Relaxed structures from a DFT study of a vacancy of Al next to a vacancy of N in AlN (P63mc)

They can include metastable forms, forms that only their symmetry keeps from distorting, and reference structures, such as a clean host or a free molecule. Many lattices were held, and may come from another functional. Learned potentials proposed many of the starting structures, and made any amorphous part.

A supercell with the defect (79 Al and 79 N atoms, charge +1, net moment 1 μB), relaxed in HSE06:
158
Lattice="-12.4285 0 0 6.2142 -5.3817 9.9579 -1.5536 13.4542 0" pbc="T T T"
Al -12.435 1.779 0.011
Al -9.311 1.776 -0.001
Al -6.208 1.799 0.007
Al -3.115 1.805 0.02
Al -4.657 4.485 0.009
Al -6.195 7.175 0.006
Al -3.118 7.172 0.005
Al -4.653 9.867 0.022
Al -1.565 9.881 0.003
Al -12.423 12.56 0.009
Al -3.107 12.553 0.029
Al -10.894 6.285 1.799
N -0.034 7.192 1.844
N -10.875 -0.901 1.908
N -7.77 -0.896 1.902
N -4.655 -0.893 1.877
N -1.551 -0.898 1.921
N -9.323 1.795 1.906
N -6.216 1.801 1.912
N -3.102 1.801 1.916
N 0 1.79 1.908
N -10.879 4.461 1.87
N -7.772 4.488 1.904
N -4.656 4.487 1.909
N -1.545 4.481 1.878
N -9.306 7.187 1.871
N -6.214 7.171 1.904
N -3.108 7.182 1.881
N -10.873 9.864 1.876
N -7.769 9.865 1.904
N -4.662 9.862 1.915
N -1.561 9.867 1.888
Al -0.007 8.964 2.441
Al -10.877 0.891 2.487
Al -7.76 0.896 2.481
Al -4.657 0.895 2.48
Al -1.563 0.894 2.496
Al -9.318 3.586 2.467
Al -6.205 3.589 2.494
Al -3.096 3.595 2.51
Al -0.02 3.586 2.473
Al -7.762 6.277 2.468
Al -4.641 6.281 2.498
Al -1.562 6.273 2.542
Al -9.327 8.985 2.461
Al -6.213 8.968 2.485
Al -3.106 8.961 2.496
Al -10.873 11.658 2.483
Al -7.756 11.674 2.465
Al -4.67 11.662 2.486
Al -1.555 11.653 2.499
N -1.654 6.21 4.339
N 0.007 9.203 4.308
N -9.312 -1.788 4.387
N -6.207 -1.775 4.382
N -3.12 -1.8 4.399
N -0.006 -1.796 4.396
N -7.756 0.902 4.389
N -4.664 0.894 4.396
N -1.573 0.88 4.4
N 1.551 0.897 4.392
N -9.328 3.596 4.378
N -6.222 3.594 4.401
N -3.11 3.558 4.409
N -0.017 3.561 4.373
N -7.78 6.279 4.378
N -4.671 6.279 4.39
N -9.318 8.989 4.374
N -6.228 8.965 4.392
N -3.117 8.967 4.391
Al -7.762 -0.892 4.97
Al -4.656 -0.886 4.988
Al -1.563 -0.912 4.979
Al 1.55 -0.91 4.98
Al -0.033 1.746 4.976
Al -9.305 1.752 4.969
Al -6.201 1.796 4.983
Al -3.119 1.787 4.994
Al -7.762 4.484 4.99
Al -4.644 4.491 4.971
Al -1.565 4.534 4.979
Al -6.163 7.178 4.981
Al -3.054 7.155 4.972
Al -7.736 9.917 4.97
Al -4.659 9.857 4.978
Al -1.599 9.863 5.014
Al 1.582 9.893 5.025
Al 1.524 4.123 5.11
Al -9.007 7.378 5.122
N -6.223 -3.598 6.868
N -3.11 -3.595 6.879
N -0.001 -3.584 6.894
N 3.119 -3.576 6.895
N -7.77 -0.897 6.867
N -4.662 -0.893 6.912
N -1.549 -0.9 6.88
N 1.555 -0.893 6.877
N -6.206 1.792 6.905
N -3.115 1.786 6.918
N 0.005 1.804 6.872
N 3.103 1.806 6.861
N -7.772 4.49 6.877
N -4.659 4.493 6.874
N -1.545 4.482 6.881
N 1.562 4.486 6.883
N -9.308 7.176 6.892
N -6.224 7.174 6.875
N -3.107 7.18 6.88
N 0.035 7.193 7.054
Al -7.779 0.892 7.448
Al -3.099 3.61 7.449
Al -1.51 6.31 7.424
Al -6.229 -1.801 7.456
Al -3.094 -1.807 7.457
Al 0.006 -1.798 7.476
Al 3.102 -1.786 7.477
Al -4.661 0.896 7.499
Al -1.543 0.889 7.459
Al 1.552 0.896 7.466
Al -6.205 3.603 7.45
Al -0.03 3.593 7.499
Al 3.128 3.583 7.496
Al -7.745 6.266 7.506
Al -4.644 6.289 7.462
Al 1.525 6.304 7.489
Al 0.002 8.947 7.477
Al -6.213 8.969 7.472
Al -3.1 8.959 7.473
Al 3.093 8.994 7.514
N 4.636 0.89 9.335
N -6.223 3.616 9.345
N -4.664 -4.482 9.372
N -1.549 -4.483 9.376
N 4.656 -4.489 9.39
N 1.558 -4.448 9.396
N -6.232 -1.815 9.351
N -3.09 -1.809 9.36
N 0.003 -1.787 9.376
N 3.107 -1.788 9.368
N -1.531 0.893 9.36
N 1.554 0.895 9.361
N -3.102 3.609 9.352
N 0.006 3.588 9.383
N 3.109 3.585 9.369
N -7.765 6.288 9.381
N -4.665 6.289 9.364
N -1.565 6.275 9.373
N 1.59 6.258 9.392
N -4.664 0.896 9.51
Al -4.663 -0.99 9.894
Al -6.305 1.842 9.891
Al -3.032 1.842 9.892
Al -4.659 4.502 9.937
Al 0.005 7.183 9.892
Al -1.542 -0.902 9.954
Al 4.651 -0.898 9.955
Al -1.547 4.51 9.954
Al -3.098 7.173 9.951
